Relaxed structures: Pnma Ca2Ge(100) on P63/mmc WSe2(0001)

2 cells of Ca2Ge(100) on 9 of WSe2(0001), with [010] along [11-20]; the film is strained by +2.6% and −4.7% in the plane and +0.9% along its normal. The learned potential PET-MAD placed the film on the substrate, for up to three pairs of terminations. DFT then relaxed up to 6 Å on each side of the interface, with the rest of the substrate held and the rest of the film rigid, and the same atoms of each slab alone.

The strained slab of Pnma Ca2Ge(100) alone (48 Ca and 24 Ge atoms), relaxed in r2SCAN+rVV10:
72
Lattice="9.8979 0 0 -4.949 8.5719 0 0 0 35.84" pbc="T T F"
Ca 2.451 0.866 6.867
Ca 7.405 0.865 6.867
Ca -2.495 5.872 7.313
Ca 2.454 5.872 7.313
Ge -0.023 7.722 7.933
Ge 4.926 7.72 7.929
Ge 2.454 3.321 8.549
Ge 7.409 3.321 8.548
Ca -0.017 1.956 9.069
Ca 4.932 1.965 9.061
Ca -0.019 5.304 9.967
Ca 4.93 5.311 9.97
Ca -2.479 8.392 10.362
Ca 2.456 8.393 10.363
Ca 2.456 3.24 11.476
Ca 7.404 3.24 11.476
Ge -0.017 1.724 12.103
Ge 4.932 1.722 12.099
Ge -2.485 6.026 12.218
Ge 2.465 6.026 12.218
Ca -0.009 7.515 12.874
Ca 4.94 7.515 12.874
Ca -0.022 4.119 13.932
Ca 4.927 4.119 13.932
Ca 2.469 0.99 14.2
Ca 7.418 0.99 14.2
Ca -2.495 6.166 15.259
Ca 2.454 6.166 15.259
Ge -0.014 7.658 15.911
Ge 4.934 7.658 15.911
Ge 2.459 3.372 16.062
Ge 7.408 3.372 16.062
Ca -0.019 1.882 16.715
Ca 4.93 1.882 16.715
Ca -0.005 5.277 17.773
Ca 4.944 5.277 17.773
Ca -2.496 8.403 18.041
Ca 2.453 8.403 18.041
Ca 2.466 3.23 19.099
Ca 7.416 3.23 19.099
Ge -0.011 1.739 19.758
Ge 4.938 1.739 19.758
Ge -2.485 6.026 19.901
Ge 2.465 6.026 19.901
Ca -0.009 7.515 20.556
Ca 4.94 7.515 20.556
Ca -0.022 4.119 21.614
Ca 4.927 4.119 21.614
Ca 2.469 0.99 21.883
Ca 7.418 0.99 21.883
Ca -2.495 6.166 22.941
Ca 2.454 6.166 22.941
Ge -0.014 7.658 23.594
Ge 4.934 7.658 23.594
Ge 2.459 3.372 23.744
Ge 7.408 3.372 23.744
Ca -0.013 1.877 24.326
Ca 4.936 1.877 24.326
Ca -0.018 5.28 25.462
Ca 4.931 5.28 25.462
Ca -2.486 8.391 25.826
Ca 2.463 8.391 25.826
Ca 2.456 3.143 26.741
Ca 7.405 3.143 26.741
Ge -0.021 1.773 27.252
Ge 4.928 1.773 27.252
Ge -2.493 5.949 27.904
Ge 2.456 5.949 27.904
Ca -0.017 7.787 28.467
Ca 4.932 7.787 28.467
Ca -0.015 4.219 28.954
Ca 4.934 4.219 28.954
